Relaxed structures from a DFT study of BBr2 adsorbed on Mo(321)

They can include metastable forms and reference structures, such as a clean host or a free molecule. Learned potentials proposed many of the starting structures, and made any amorphous part.

A slab (BBr2Mo66), relaxed in rev-vdW-DF2 with the first 30 atoms held:
69
Lattice="9.9571 0 0 -1.9914 11.1768 0 0 0 25" pbc="T T F"
Mo 0 0 6
Mo 7.966 1.863 6
Mo 5.974 3.726 6
Mo 3.983 5.588 6
Mo 1.991 7.451 6
Mo 0 9.314 6
Mo 2.987 0.532 6.841
Mo 0.996 2.395 6.841
Mo 8.961 4.258 6.841
Mo 6.97 6.121 6.841
Mo 4.978 7.983 6.841
Mo 2.987 9.846 6.841
Mo 5.974 1.065 7.683
Mo 3.983 2.927 7.683
Mo 1.991 4.79 7.683
Mo 0 6.653 7.683
Mo 7.966 8.516 7.683
Mo 5.974 10.379 7.683
Mo 8.961 1.597 8.525
Mo 6.97 3.46 8.525
Mo 4.978 5.322 8.525
Mo 2.987 7.185 8.525
Mo 0.996 9.048 8.525
Mo -0.996 10.911 8.525
Mo 3.983 0.266 9.366
Mo 1.991 2.129 9.366
Mo 0 3.992 9.366
Mo 7.966 5.854 9.366
Mo 5.974 7.717 9.366
Mo 3.983 9.58 9.366
Mo 6.987 0.786 10.221
Mo 5 2.659 10.209
Mo 3.011 4.52 10.213
Mo 1.019 6.388 10.219
Mo -0.983 8.241 10.218
Mo 6.986 10.101 10.216
Mo 0.038 1.304 11.067
Mo 8.008 3.167 11.064
Mo 6.015 5.03 11.067
Mo 4.015 6.899 11.067
Mo 2.021 8.767 11.052
Mo 0.026 10.616 11.071
Mo 3.026 1.843 11.899
Mo 1.036 3.703 11.899
Mo -0.953 5.564 11.909
Mo 7.01 7.435 11.911
Mo 5.002 9.298 11.945
Mo 2.987 11.173 11.858
Mo 7.968 0.523 12.751
Mo 5.998 2.364 12.768
Mo 4.001 4.237 12.765
Mo 2.018 6.109 12.755
Mo 0.034 7.974 12.756
Mo 7.982 9.826 12.786
Mo 0.962 1.1 13.477
Mo 8.934 2.937 13.48
Mo 6.968 4.792 13.478
Mo 5.007 6.624 13.526
Mo 2.953 8.576 13.495
Mo 0.988 10.412 13.478
Mo 4.018 1.549 14.236
Mo 1.972 3.433 14.215
Mo 0.003 5.282 14.212
Mo 7.936 7.183 14.227
Mo 5.974 9.007 14.329
Mo 3.964 10.979 14.33
B 4.144 7.787 15.188
Br 5.493 10.638 16.373
Br 3.521 7.498 16.987

A slab (BBr2Mo66), relaxed in rev-vdW-DF2 with the first 30 atoms held:
69
Lattice="9.9571 0 0 -1.9914 11.1768 0 0 0 25" pbc="T T F"
Mo 0 0 6
Mo 7.966 1.863 6
Mo 5.974 3.726 6
Mo 3.983 5.588 6
Mo 1.991 7.451 6
Mo 0 9.314 6
Mo 2.987 0.532 6.841
Mo 0.996 2.395 6.841
Mo 8.961 4.258 6.841
Mo 6.97 6.121 6.841
Mo 4.978 7.983 6.841
Mo 2.987 9.846 6.841
Mo 5.974 1.065 7.683
Mo 3.983 2.927 7.683
Mo 1.991 4.79 7.683
Mo 0 6.653 7.683
Mo 7.966 8.516 7.683
Mo 5.974 10.379 7.683
Mo 8.961 1.597 8.525
Mo 6.97 3.46 8.525
Mo 4.978 5.322 8.525
Mo 2.987 7.185 8.525
Mo 0.996 9.048 8.525
Mo -0.996 10.911 8.525
Mo 3.983 0.266 9.366
Mo 1.991 2.129 9.366
Mo 0 3.992 9.366
Mo 7.966 5.854 9.366
Mo 5.974 7.717 9.366
Mo 3.983 9.58 9.366
Mo 6.982 0.783 10.227
Mo 5.004 2.66 10.218
Mo 3.018 4.52 10.211
Mo 1.013 6.377 10.203
Mo -0.991 8.237 10.201
Mo 6.98 10.103 10.204
Mo 2.014 8.76 11.025
Mo 0.043 10.628 11.044
Mo 0.037 1.306 11.057
Mo 8 3.164 11.058
Mo 6.022 5.04 11.077
Mo 4.025 6.907 11.092
Mo 3.033 1.849 11.897
Mo 1.037 3.693 11.881
Mo -0.962 5.552 11.897
Mo 6.99 7.468 11.945
Mo 2.994 11.157 11.876
Mo 5 9.322 11.977
Mo 2.003 6.063 12.743
Mo -0.015 7.931 12.74
Mo 8.009 9.837 12.733
Mo 7.974 0.516 12.757
Mo 5.978 2.357 12.774
Mo 4.019 4.261 12.768
Mo 2.725 8.515 13.442
Mo 0.951 1.095 13.476
Mo 8.93 2.944 13.473
Mo 6.98 4.799 13.484
Mo 5.012 6.704 13.477
Mo 0.941 10.453 13.463
Mo 3.974 1.578 14.239
Mo 1.98 3.414 14.208
Mo 0.036 5.255 14.234
Mo 8.054 7.109 14.282
B 4.635 8.744 14.257
Mo 4.061 10.898 14.317
Mo 6.505 9.407 14.668
Br 5.53 11.168 16.433
Br 7.895 8.292 16.556

A slab (BBr2Mo66), relaxed in rev-vdW-DF2 with the first 30 atoms held:
69
Lattice="9.9571 0 0 -1.9914 11.1768 0 0 0 25" pbc="T T F"
Mo 0 0 6
Mo 7.966 1.863 6
Mo 5.974 3.726 6
Mo 3.983 5.588 6
Mo 1.991 7.451 6
Mo 0 9.314 6
Mo 2.987 0.532 6.841
Mo 0.996 2.395 6.841
Mo 8.961 4.258 6.841
Mo 6.97 6.121 6.841
Mo 4.978 7.983 6.841
Mo 2.987 9.846 6.841
Mo 5.974 1.065 7.683
Mo 3.983 2.927 7.683
Mo 1.991 4.79 7.683
Mo 0 6.653 7.683
Mo 7.966 8.516 7.683
Mo 5.974 10.379 7.683
Mo 8.961 1.597 8.525
Mo 6.97 3.46 8.525
Mo 4.978 5.322 8.525
Mo 2.987 7.185 8.525
Mo 0.996 9.048 8.525
Mo -0.996 10.911 8.525
Mo 3.983 0.266 9.366
Mo 1.991 2.129 9.366
Mo 0 3.992 9.366
Mo 7.966 5.854 9.366
Mo 5.974 7.717 9.366
Mo 3.983 9.58 9.366
Mo 6.993 0.788 10.215
Mo 5 2.653 10.213
Mo 3.009 4.51 10.216
Mo 1.018 6.383 10.213
Mo -0.972 8.243 10.215
Mo 6.993 10.107 10.223
Mo 0.037 1.307 11.055
Mo 8.011 3.165 11.072
Mo 6.013 5.032 11.068
Mo 4.02 6.888 11.069
Mo 2.023 8.77 11.075
Mo 0.044 10.621 11.084
Mo 3.017 1.846 11.916
Mo 1.021 3.708 11.884
Mo -0.955 5.572 11.898
Mo 7.005 7.418 11.898
Mo 5.005 9.284 11.902
Mo 3.031 11.163 11.908
Mo 7.969 9.821 12.73
Mo 7.988 0.511 12.761
Mo 6.057 2.386 12.758
Mo 4.004 4.223 12.777
Mo 2.016 6.1 12.763
Mo 0.021 7.972 12.78
Mo 0.976 1.109 13.521
Mo 8.97 2.949 13.476
Mo 6.933 4.825 13.484
Mo 4.934 6.656 13.487
Mo 2.95 8.539 13.484
Mo 0.976 10.336 13.549
Mo 4.037 1.569 14.229
Mo -0.02 5.332 14.234
Mo 7.931 7.14 14.221
Mo 5.958 9.002 14.2
Mo 3.983 10.913 14.239
Mo 1.95 3.521 14.295
B 2.285 1.649 15.565
Br -0.535 10.923 15.846
Br 1.561 3.04 16.931
